Relaxed surfaces of WHf11Sc12N24 (P-3m1)

Miller indices refer to the conventional cell with roughly a = 6.4 Å, c = 15.6 Å. A slab's termination, or an adsorbate's site, needn't be the most stable one. Unless it was free, the lattice is the bulk crystal's, which may come from another functional.

A (01-12) slab (22 Hf, 48 N, 24 Sc and 2 W atoms), relaxed in r2SCAN with the first 48 atoms held:
96
Lattice="6.3619 0 0 0 19.0915 0 0 0 21.8058" pbc="T T F"
N 1.59 1.605 9.778
N 4.772 1.605 9.778
Hf 0 3.184 9.79
Hf 3.181 3.168 9.798
N 1.592 4.748 9.805
N 4.77 4.748 9.805
Sc 0 6.366 9.787
Sc 3.181 6.366 9.787
N 1.592 7.984 9.768
N 4.77 7.984 9.768
Hf 0 9.548 9.784
Hf 3.181 9.564 9.775
N 1.59 11.126 9.796
N 4.772 11.126 9.796
Sc 0 12.745 9.776
Sc 3.181 12.782 9.788
N 1.568 14.327 9.767
N 4.794 14.327 9.767
Hf 0 15.912 9.787
W 3.181 15.912 9.787
N 1.568 17.497 9.807
N 4.794 17.497 9.807
Sc 3.181 19.041 9.785
Sc 0 19.079 9.797
N 0 3.187 12.033
N 3.181 3.195 12.028
Hf 1.588 4.772 12.036
Hf 4.774 4.772 12.036
Sc 1.59 7.956 12.036
Sc 4.771 7.956 12.036
N 0 9.572 12.019
N 3.181 9.573 12.016
Hf 1.593 11.14 12.036
Hf 4.769 11.14 12.036
N 0 12.716 12.045
N 3.181 12.724 12.039
Sc 1.618 14.345 11.999
Sc 4.744 14.345 11.999
N 0 15.944 12.013
N 3.181 15.939 12.048
Hf 1.59 17.502 12.036
Hf 4.771 17.502 12.036
N 0 19.064 12.025
Sc 1.563 1.567 12.073
Sc 4.799 1.567 12.073
N 0 6.339 12.056
N 3.181 6.34 12.054
N 3.181 19.059 12.06
N 3.181 0.039 7.542
N 0 3.14 7.527
N 3.181 3.13 7.547
N 0 6.415 7.515
N 3.181 6.41 7.512
N 0 9.52 7.53
N 3.181 9.515 7.528
N 0 12.794 7.519
N 3.181 12.786 7.531
N 3.181 15.904 7.451
N 0 0.047 7.55
Sc 1.587 4.778 7.622
Sc 4.775 4.778 7.622
Hf 1.591 7.947 7.647
Hf 4.771 7.947 7.647
Sc 1.588 11.167 7.615
Sc 4.774 11.167 7.615
N 0 15.887 7.575
Sc 1.627 17.48 7.644
Sc 4.735 17.48 7.644
Hf 1.59 1.578 7.655
Hf 4.772 1.578 7.655
Hf 1.619 14.349 7.669
Hf 4.743 14.349 7.669
W 0 19.081 14.05
Hf 3.181 0.005 14.199
Sc 0 3.078 14.226
Sc 3.181 3.132 14.215
Hf 0 6.359 14.177
Hf 3.181 6.373 14.178
Sc 0 9.545 14.202
Sc 3.181 9.548 14.201
Hf 3.181 12.746 14.165
Hf 0 12.768 14.162
Sc 3.181 15.938 14.212
Sc 0 15.985 14.221
N 1.589 1.534 14.324
N 4.773 1.534 14.324
N 1.597 4.807 14.288
N 4.765 4.807 14.288
N 1.59 7.908 14.305
N 4.772 7.908 14.305
N 1.59 11.191 14.29
N 4.772 11.191 14.29
N 1.593 14.286 14.285
N 4.769 14.286 14.285
N 1.595 17.527 14.298
N 4.767 17.527 14.298

A (01-12) slab (22 Hf, 48 N, 24 Sc and 2 W atoms), relaxed in r2SCAN with the first 48 atoms held:
96
Lattice="6.3619 0 0 0 19.0915 0 0 0 21.8058" pbc="T T F"
N 1.589 1.534 6.232
N 4.773 1.534 6.232
Sc 0 3.078 6.33
Sc 3.181 3.132 6.341
N 1.597 4.807 6.268
N 4.765 4.807 6.268
N 1.59 7.908 6.25
N 4.772 7.908 6.25
N 1.59 11.191 6.266
N 4.772 11.191 6.266
N 1.593 14.286 6.271
N 4.769 14.286 6.271
Sc 3.181 15.938 6.343
Sc 0 15.985 6.335
N 1.595 17.527 6.258
N 4.767 17.527 6.258
Hf 3.181 0.005 6.356
Hf 0 6.359 6.379
Hf 3.181 6.373 6.378
Sc 0 9.545 6.354
Sc 3.181 9.548 6.355
Hf 3.181 12.746 6.391
Hf 0 12.768 6.394
W 0 19.081 6.506
Sc 1.563 1.567 8.482
Sc 4.799 1.567 8.482
N 0 3.187 8.523
N 3.181 3.195 8.528
Hf 1.588 4.772 8.519
Hf 4.774 4.772 8.519
N 0 6.339 8.5
N 3.181 6.34 8.502
Sc 1.59 7.956 8.52
Sc 4.771 7.956 8.52
N 0 9.572 8.537
N 3.181 9.573 8.539
Hf 1.593 11.14 8.52
Hf 4.769 11.14 8.52
N 0 12.716 8.511
N 3.181 12.724 8.516
N 0 15.944 8.543
N 3.181 15.939 8.508
Hf 1.59 17.502 8.52
Hf 4.771 17.502 8.52
N 0 19.064 8.531
N 3.181 19.059 8.496
Sc 1.618 14.345 8.557
Sc 4.744 14.345 8.557
Hf 0 3.223 10.728
Hf 3.181 3.212 10.72
Sc 0 6.337 10.736
Sc 3.181 6.346 10.739
Hf 0 9.581 10.733
Hf 3.181 9.597 10.733
Sc 0 12.718 10.745
Sc 3.181 12.75 10.738
Hf 0 15.94 10.739
Sc 3.181 19.017 10.733
Sc 0 19.074 10.683
N 1.596 1.605 10.837
N 4.766 1.605 10.837
N 1.594 4.765 10.802
N 4.768 4.765 10.802
N 1.591 7.979 10.845
N 4.771 7.979 10.845
N 1.589 11.147 10.812
N 4.773 11.147 10.812
N 1.567 14.325 10.803
N 4.795 14.325 10.803
W 3.181 15.911 10.802
N 1.576 17.502 10.785
N 4.786 17.502 10.785
Hf 1.588 1.578 12.907
Hf 4.774 1.578 12.907
Hf 1.591 7.955 12.919
Hf 4.771 7.955 12.919
Hf 1.617 14.351 12.881
Hf 4.745 14.351 12.881
Sc 1.622 17.485 12.921
Sc 4.74 17.485 12.921
N 3.181 0.048 13.003
N 0 0.055 13.011
N 0 3.147 13.016
N 3.181 3.138 13.007
Sc 1.589 4.786 12.955
Sc 4.773 4.786 12.955
N 0 6.421 13.045
N 3.181 6.417 13.046
N 0 9.524 13.019
N 3.181 9.52 13.021
Sc 1.589 11.175 12.958
Sc 4.773 11.175 12.958
N 0 12.794 13.037
N 3.181 12.786 13.02
N 0 15.889 12.966
N 3.181 15.907 13.117

A (01-12) slab with H added as an adsorbate (1 H, 22 Hf, 48 N, 24 Sc and 2 W atoms), relaxed in r2SCAN with the first 48 atoms held:
97
Lattice="6.3619 0 0 0 19.0915 0 0 0 21.8058" pbc="T T F"
N 3.181 15.904 6.201
N 0 0.047 6.3
N 3.181 0.039 6.292
N 0 3.14 6.277
N 3.181 3.13 6.297
N 0 6.415 6.265
N 3.181 6.41 6.262
N 0 9.52 6.28
N 3.181 9.515 6.278
N 0 12.794 6.269
N 3.181 12.786 6.281
N 0 15.887 6.325
Hf 1.59 1.578 6.405
Hf 4.772 1.578 6.405
Sc 1.587 4.778 6.372
Sc 4.775 4.778 6.372
Hf 1.591 7.947 6.397
Hf 4.771 7.947 6.397
Sc 1.588 11.167 6.365
Sc 4.774 11.167 6.365
Hf 1.619 14.349 6.419
Hf 4.743 14.349 6.419
Sc 1.627 17.48 6.394
Sc 4.735 17.48 6.394
N 1.59 1.605 8.528
N 4.772 1.605 8.528
Hf 0 3.184 8.54
Hf 3.181 3.168 8.548
Sc 0 6.366 8.537
Sc 3.181 6.366 8.537
N 1.592 7.984 8.518
N 4.77 7.984 8.518
Hf 0 9.548 8.534
Hf 3.181 9.564 8.525
N 1.59 11.126 8.546
N 4.772 11.126 8.546
Sc 0 12.745 8.526
Sc 3.181 12.782 8.538
N 1.568 14.327 8.517
N 4.794 14.327 8.517
Hf 0 15.912 8.537
W 3.181 15.912 8.537
Sc 3.181 19.041 8.535
Sc 0 19.079 8.547
N 1.592 4.748 8.555
N 4.77 4.748 8.555
N 1.568 17.497 8.557
N 4.794 17.497 8.557
Hf 1.592 11.114 10.75
Hf 4.77 11.114 10.75
Sc 1.615 14.378 10.718
Sc 4.747 14.378 10.718
N 0 19.085 10.669
Sc 1.549 1.559 10.81
Sc 4.813 1.559 10.81
N 0 3.171 10.839
N 3.181 3.175 10.814
Hf 1.581 4.73 10.755
Hf 4.781 4.73 10.755
Sc 1.591 7.982 10.758
Sc 4.771 7.982 10.758
N 0 9.555 10.824
N 3.181 9.552 10.819
N 3.181 12.739 10.843
N 0 15.942 10.809
N 3.181 15.959 10.824
Hf 1.556 17.533 10.804
Hf 4.806 17.533 10.804
N 0 6.343 10.867
N 3.181 6.338 10.863
N 0 12.742 10.854
N 3.181 19.068 10.874
Hf 0 6.355 12.942
Hf 3.181 6.36 12.938
Hf 0 12.773 12.923
Hf 3.181 12.758 12.924
W 0 19.062 12.928
Hf 3.181 0.008 12.996
N 1.597 1.543 13.043
N 4.765 1.543 13.043
Sc 0 3.068 13.011
Sc 3.181 3.11 12.972
N 1.594 4.805 13.03
N 4.767 4.805 13.03
Sc 0 9.543 12.973
Sc 3.181 9.545 12.971
N 1.591 11.189 13.026
N 4.77 11.189 13.026
N 1.592 14.282 13.036
N 4.77 14.282 13.036
Sc 0 15.987 13.009
Sc 3.181 15.952 12.964
N 1.605 17.518 13.032
N 4.757 17.518 13.032
N 1.59 7.904 13.056
N 4.772 7.904 13.056
H 0 19.024 14.679

A (01-12) slab with H added as an adsorbate (1 H, 22 Hf, 48 N, 24 Sc and 2 W atoms), relaxed in r2SCAN with the first 48 atoms held:
97
Lattice="6.3619 0 0 0 19.0915 0 0 0 21.8058" pbc="T T F"
N 3.181 15.904 6.201
N 0 0.047 6.3
N 3.181 0.039 6.292
N 0 3.14 6.277
N 3.181 3.13 6.297
N 0 6.415 6.265
N 3.181 6.41 6.262
N 0 9.52 6.28
N 3.181 9.515 6.278
N 0 12.794 6.269
N 3.181 12.786 6.281
N 0 15.887 6.325
Hf 1.59 1.578 6.405
Hf 4.772 1.578 6.405
Sc 1.587 4.778 6.372
Sc 4.775 4.778 6.372
Hf 1.591 7.947 6.397
Hf 4.771 7.947 6.397
Sc 1.588 11.167 6.365
Sc 4.774 11.167 6.365
Hf 1.619 14.349 6.419
Hf 4.743 14.349 6.419
Sc 1.627 17.48 6.394
Sc 4.735 17.48 6.394
N 1.59 1.605 8.528
N 4.772 1.605 8.528
Hf 0 3.184 8.54
Hf 3.181 3.168 8.548
Sc 0 6.366 8.537
Sc 3.181 6.366 8.537
N 1.592 7.984 8.518
N 4.77 7.984 8.518
Hf 0 9.548 8.534
Hf 3.181 9.564 8.525
N 1.59 11.126 8.546
N 4.772 11.126 8.546
Sc 0 12.745 8.526
Sc 3.181 12.782 8.538
N 1.568 14.327 8.517
N 4.794 14.327 8.517
Hf 0 15.912 8.537
W 3.181 15.912 8.537
Sc 3.181 19.041 8.535
Sc 0 19.079 8.547
N 1.592 4.748 8.555
N 4.77 4.748 8.555
N 1.568 17.497 8.557
N 4.794 17.497 8.557
N 0 0.014 10.664
Sc 1.616 14.374 10.717
Sc 4.746 14.374 10.717
Sc 1.556 1.579 10.795
Sc 4.806 1.579 10.795
N 0 3.187 10.836
N 3.181 3.186 10.805
Hf 1.559 4.766 10.776
Hf 4.803 4.766 10.776
N 0 6.333 10.822
Sc 1.568 7.954 10.777
Sc 4.794 7.954 10.777
N 3.181 9.55 10.814
N 0 9.551 10.827
Hf 1.592 11.108 10.751
Hf 4.77 11.108 10.751
N 3.181 12.734 10.841
N 0 15.927 10.8
N 3.181 15.957 10.829
Hf 1.556 17.526 10.797
Hf 4.806 17.526 10.797
N 3.181 6.34 10.87
N 0 12.738 10.852
N 3.181 19.068 10.853
W 0 19.034 12.75
Hf 3.181 12.748 12.922
Hf 0 12.769 12.921
Hf 3.181 0.018 12.956
N 1.59 1.529 13.041
N 4.772 1.529 13.041
Sc 0 3.07 13
Sc 3.181 3.141 12.964
N 1.609 4.789 13.006
N 4.753 4.789 13.006
Hf 3.181 6.367 12.957
N 1.598 7.908 13.036
N 4.764 7.908 13.036
Sc 0 9.535 12.984
Sc 3.181 9.532 12.966
N 1.591 11.188 13.021
N 4.771 11.188 13.021
N 1.594 14.283 13.033
N 4.768 14.283 13.033
Sc 3.181 15.947 12.967
Sc 0 15.98 12.986
N 1.593 17.529 13.058
N 4.769 17.529 13.058
Hf 0 6.351 13.212
H 0 6.301 15.116

A (01-12) slab with N added as an adsorbate (22 Hf, 49 N, 24 Sc and 2 W atoms), relaxed in r2SCAN with the first 48 atoms held:
97
Lattice="6.3619 0 0 0 19.0915 0 0 0 21.8058" pbc="T T F"
N 3.181 15.904 6.201
N 0 0.047 6.3
N 3.181 0.039 6.292
N 0 3.14 6.277
N 3.181 3.13 6.297
N 0 6.415 6.265
N 3.181 6.41 6.262
N 0 9.52 6.28
N 3.181 9.515 6.278
N 0 12.794 6.269
N 3.181 12.786 6.281
N 0 15.887 6.325
Hf 1.59 1.578 6.405
Hf 4.772 1.578 6.405
Sc 1.587 4.778 6.372
Sc 4.775 4.778 6.372
Hf 1.591 7.947 6.397
Hf 4.771 7.947 6.397
Sc 1.588 11.167 6.365
Sc 4.774 11.167 6.365
Hf 1.619 14.349 6.419
Hf 4.743 14.349 6.419
Sc 1.627 17.48 6.394
Sc 4.735 17.48 6.394
N 1.59 1.605 8.528
N 4.772 1.605 8.528
Hf 0 3.184 8.54
Hf 3.181 3.168 8.548
Sc 0 6.366 8.537
Sc 3.181 6.366 8.537
N 1.592 7.984 8.518
N 4.77 7.984 8.518
Hf 0 9.548 8.534
Hf 3.181 9.564 8.525
N 1.59 11.126 8.546
N 4.772 11.126 8.546
Sc 0 12.745 8.526
Sc 3.181 12.782 8.538
N 1.568 14.327 8.517
N 4.794 14.327 8.517
Hf 0 15.912 8.537
W 3.181 15.912 8.537
Sc 3.181 19.041 8.535
Sc 0 19.079 8.547
N 1.592 4.748 8.555
N 4.77 4.748 8.555
N 1.568 17.497 8.557
N 4.794 17.497 8.557
Hf 1.591 11.114 10.747
Hf 4.771 11.114 10.747
Sc 1.613 14.371 10.723
Sc 4.749 14.371 10.723
N 0 19.04 10.723
Sc 1.562 1.566 10.786
Sc 4.8 1.566 10.786
N 0 3.161 10.843
N 3.181 3.162 10.837
Hf 1.591 4.717 10.759
Hf 4.771 4.717 10.759
Sc 1.592 7.98 10.759
Sc 4.77 7.98 10.759
N 0 9.553 10.828
N 3.181 9.551 10.822
N 3.181 12.732 10.848
N 0 15.939 10.816
N 3.181 15.945 10.847
Hf 1.578 17.507 10.757
Hf 4.784 17.507 10.757
N 0 6.338 10.866
N 3.181 6.339 10.865
N 0 12.741 10.855
N 3.181 19.064 10.875
Hf 0 6.35 12.941
Hf 3.181 6.36 12.939
Hf 3.181 12.749 12.925
Hf 0 12.769 12.926
Hf 3.181 0.008 12.988
N 1.589 1.531 13.031
N 4.773 1.531 13.031
Sc 0 3.073 13.017
Sc 3.181 3.128 12.989
N 1.594 4.799 13.033
N 4.768 4.799 13.033
Sc 0 9.542 12.973
Sc 3.181 9.542 12.973
N 1.591 11.188 13.029
N 4.771 11.188 13.029
N 1.595 14.291 13.039
N 4.767 14.291 13.039
Sc 3.181 15.921 12.976
Sc 0 15.979 12.998
N 1.581 17.542 12.989
N 4.78 17.542 12.989
N 1.59 7.901 13.053
N 4.772 7.901 13.053
W 0 19.082 13.455
N 0 19.061 15.138

A (01-12) slab (22 Hf, 48 N, 24 Sc and 2 W atoms), relaxed in HSE06+D4 with the first 48 atoms held:
96
Lattice="6.3619 0 0 0 19.0915 0 0 0 21.8058" pbc="T T F"
N 3.181 15.904 6.201
N 0 0.047 6.3
N 3.181 0.039 6.292
N 0 3.14 6.277
N 3.181 3.13 6.297
N 0 6.415 6.265
N 3.181 6.41 6.262
N 0 9.52 6.28
N 3.181 9.515 6.278
N 0 12.794 6.269
N 3.181 12.786 6.281
N 0 15.887 6.325
Hf 1.59 1.578 6.405
Hf 4.772 1.578 6.405
Sc 1.587 4.778 6.372
Sc 4.775 4.778 6.372
Hf 1.591 7.947 6.397
Hf 4.771 7.947 6.397
Sc 1.588 11.167 6.365
Sc 4.774 11.167 6.365
Hf 1.619 14.349 6.419
Hf 4.743 14.349 6.419
Sc 1.627 17.48 6.394
Sc 4.735 17.48 6.394
N 1.59 1.605 8.528
N 4.772 1.605 8.528
Hf 0 3.184 8.54
Hf 3.181 3.168 8.548
Sc 0 6.366 8.537
Sc 3.181 6.366 8.537
N 1.592 7.984 8.518
N 4.77 7.984 8.518
Hf 0 9.548 8.534
Hf 3.181 9.564 8.525
N 1.59 11.126 8.546
N 4.772 11.126 8.546
Sc 0 12.745 8.526
Sc 3.181 12.782 8.538
N 1.568 14.327 8.517
N 4.794 14.327 8.517
Hf 0 15.912 8.537
W 3.181 15.912 8.537
Sc 3.181 19.041 8.535
Sc 0 19.079 8.547
N 1.592 4.748 8.555
N 4.77 4.748 8.555
N 1.568 17.497 8.557
N 4.794 17.497 8.557
N 0 0.032 10.616
Hf 1.578 4.734 10.726
Hf 4.784 4.734 10.726
Sc 1.59 7.977 10.724
Sc 4.772 7.977 10.724
Hf 1.592 11.103 10.722
Hf 4.769 11.103 10.722
Sc 1.626 14.393 10.688
Sc 4.736 14.393 10.688
Sc 1.547 1.565 10.779
Sc 4.815 1.565 10.779
N 0 3.164 10.819
N 3.181 3.169 10.794
N 0 6.35 10.835
N 3.181 6.345 10.832
N 0 9.552 10.814
N 3.181 9.551 10.803
N 0 12.741 10.814
N 3.181 12.737 10.812
N 0 15.919 10.782
N 3.181 15.962 10.812
Hf 1.546 17.541 10.792
Hf 4.816 17.541 10.792
N 3.181 19.073 10.829
W 0 18.993 12.718
Hf 3.181 0.021 12.926
Sc 0 3.068 12.941
Sc 3.181 3.129 12.921
Hf 0 6.348 12.902
Hf 3.181 6.358 12.892
Sc 0 9.54 12.927
Sc 3.181 9.543 12.931
Hf 0 12.773 12.875
Hf 3.181 12.753 12.878
Sc 0 15.968 12.943
Sc 3.181 15.959 12.923
N 1.604 1.538 12.998
N 4.758 1.538 12.998
N 1.596 4.798 12.998
N 4.766 4.798 12.998
N 1.589 7.908 13.009
N 4.773 7.908 13.009
N 1.592 11.182 12.992
N 4.77 11.182 12.992
N 1.589 14.279 12.989
N 4.772 14.279 12.989
N 1.596 17.509 13.032
N 4.766 17.509 13.032

A (01-12) slab with H added as an adsorbate (1 H, 22 Hf, 48 N, 24 Sc and 2 W atoms), relaxed in HSE06+D4 with the first 48 atoms held:
97
Lattice="6.3619 0 0 0 19.0915 0 0 0 21.8058" pbc="T T F"
N 3.181 15.904 6.201
N 0 0.047 6.3
N 3.181 0.039 6.292
N 0 3.14 6.277
N 3.181 3.13 6.297
N 0 6.415 6.265
N 3.181 6.41 6.262
N 0 9.52 6.28
N 3.181 9.515 6.278
N 0 12.794 6.269
N 3.181 12.786 6.281
N 0 15.887 6.325
Hf 1.59 1.578 6.405
Hf 4.772 1.578 6.405
Sc 1.587 4.778 6.372
Sc 4.775 4.778 6.372
Hf 1.591 7.947 6.397
Hf 4.771 7.947 6.397
Sc 1.588 11.167 6.365
Sc 4.774 11.167 6.365
Hf 1.619 14.349 6.419
Hf 4.743 14.349 6.419
Sc 1.627 17.48 6.394
Sc 4.735 17.48 6.394
N 1.59 1.605 8.528
N 4.772 1.605 8.528
Hf 0 3.184 8.54
Hf 3.181 3.168 8.548
Sc 0 6.366 8.537
Sc 3.181 6.366 8.537
N 1.592 7.984 8.518
N 4.77 7.984 8.518
Hf 0 9.548 8.534
Hf 3.181 9.564 8.525
N 1.59 11.126 8.546
N 4.772 11.126 8.546
Sc 0 12.745 8.526
Sc 3.181 12.782 8.538
N 1.568 14.327 8.517
N 4.794 14.327 8.517
Hf 0 15.912 8.537
W 3.181 15.912 8.537
Sc 3.181 19.041 8.535
Sc 0 19.079 8.547
N 1.592 4.748 8.555
N 4.77 4.748 8.555
N 1.568 17.497 8.557
N 4.794 17.497 8.557
N 0 0.017 10.621
Hf 1.573 4.731 10.731
Hf 4.789 4.731 10.731
Sc 1.588 7.978 10.727
Sc 4.774 7.978 10.727
Hf 1.59 11.105 10.724
Hf 4.772 11.105 10.724
Sc 1.624 14.398 10.695
Sc 4.738 14.398 10.695
Sc 1.541 1.551 10.794
Sc 4.821 1.551 10.794
N 0 3.159 10.827
N 3.181 3.173 10.786
N 0 6.349 10.836
N 3.181 6.345 10.831
N 0 9.551 10.814
N 3.181 9.553 10.803
N 0 12.742 10.816
N 3.181 12.741 10.812
N 0 15.929 10.784
N 3.181 15.964 10.801
Hf 1.541 17.549 10.805
Hf 4.821 17.549 10.805
N 3.181 19.074 10.843
Sc 3.181 3.109 12.923
Hf 0 6.349 12.907
Hf 3.181 6.356 12.892
Sc 0 9.544 12.928
Sc 3.181 9.545 12.932
Hf 0 12.78 12.878
Hf 3.181 12.757 12.879
Sc 3.181 15.967 12.918
W 0 19.017 12.853
Hf 3.181 0.017 12.966
N 1.617 1.558 12.985
N 4.745 1.558 12.985
Sc 0 3.055 12.962
N 1.595 4.807 12.991
N 4.767 4.807 12.991
N 1.59 7.91 13.007
N 4.772 7.91 13.007
N 1.594 11.182 12.99
N 4.768 11.182 12.99
N 1.588 14.278 12.983
N 4.773 14.278 12.983
Sc 0 15.996 12.974
N 1.62 17.495 12.999
N 4.742 17.495 12.999
H 0 18.988 14.608

A (01-12) slab with N added as an adsorbate (22 Hf, 49 N, 24 Sc and 2 W atoms), relaxed in HSE06+D4 with the first 48 atoms held:
97
Lattice="6.3619 0 0 0 19.0915 0 0 0 21.8058" pbc="T T F"
N 3.181 15.904 6.201
N 0 0.047 6.3
N 3.181 0.039 6.292
N 0 3.14 6.277
N 3.181 3.13 6.297
N 0 6.415 6.265
N 3.181 6.41 6.262
N 0 9.52 6.28
N 3.181 9.515 6.278
N 0 12.794 6.269
N 3.181 12.786 6.281
N 0 15.887 6.325
Hf 1.59 1.578 6.405
Hf 4.772 1.578 6.405
Sc 1.587 4.778 6.372
Sc 4.775 4.778 6.372
Hf 1.591 7.947 6.397
Hf 4.771 7.947 6.397
Sc 1.588 11.167 6.365
Sc 4.774 11.167 6.365
Hf 1.619 14.349 6.419
Hf 4.743 14.349 6.419
Sc 1.627 17.48 6.394
Sc 4.735 17.48 6.394
N 1.59 1.605 8.528
N 4.772 1.605 8.528
Hf 0 3.184 8.54
Hf 3.181 3.168 8.548
Sc 0 6.366 8.537
Sc 3.181 6.366 8.537
N 1.592 7.984 8.518
N 4.77 7.984 8.518
Hf 0 9.548 8.534
Hf 3.181 9.564 8.525
N 1.59 11.126 8.546
N 4.772 11.126 8.546
Sc 0 12.745 8.526
Sc 3.181 12.782 8.538
N 1.568 14.327 8.517
N 4.794 14.327 8.517
Hf 0 15.912 8.537
W 3.181 15.912 8.537
Sc 3.181 19.041 8.535
Sc 0 19.079 8.547
N 1.592 4.748 8.555
N 4.77 4.748 8.555
N 1.568 17.497 8.557
N 4.794 17.497 8.557
Hf 1.585 4.723 10.732
Hf 4.777 4.723 10.732
Sc 1.589 7.977 10.729
Sc 4.773 7.977 10.729
Hf 1.585 11.101 10.722
Hf 4.777 11.101 10.722
Sc 1.616 14.373 10.698
Sc 4.746 14.373 10.698
Hf 1.583 17.488 10.731
Hf 4.779 17.488 10.731
N 0 19.048 10.695
Sc 1.559 1.568 10.764
Sc 4.803 1.568 10.764
N 0 3.143 10.825
N 3.181 3.152 10.811
N 0 6.341 10.839
N 3.181 6.34 10.832
N 0 9.542 10.814
N 3.181 9.546 10.81
N 0 12.741 10.825
N 3.181 12.73 10.819
N 0 15.938 10.806
N 3.181 15.934 10.821
N 3.181 19.068 10.843
Hf 3.181 0.005 12.946
Sc 3.181 3.129 12.937
Hf 0 6.346 12.903
Hf 3.181 6.359 12.894
Sc 0 9.537 12.929
Sc 3.181 9.537 12.927
Hf 3.181 12.741 12.88
Hf 0 12.767 12.886
Sc 3.181 15.917 12.925
Sc 0 15.981 12.948
N 1.59 17.53 12.937
N 4.772 17.53 12.937
N 1.598 1.539 12.97
N 4.764 1.539 12.97
Sc 0 3.067 12.967
N 1.595 4.794 12.994
N 4.767 4.794 12.994
N 1.59 7.903 13.01
N 4.772 7.903 13.01
N 1.59 11.183 12.99
N 4.771 11.183 12.99
N 1.593 14.289 12.988
N 4.769 14.289 12.988
W 0 19.077 13.368
N 0 19.059 15.044
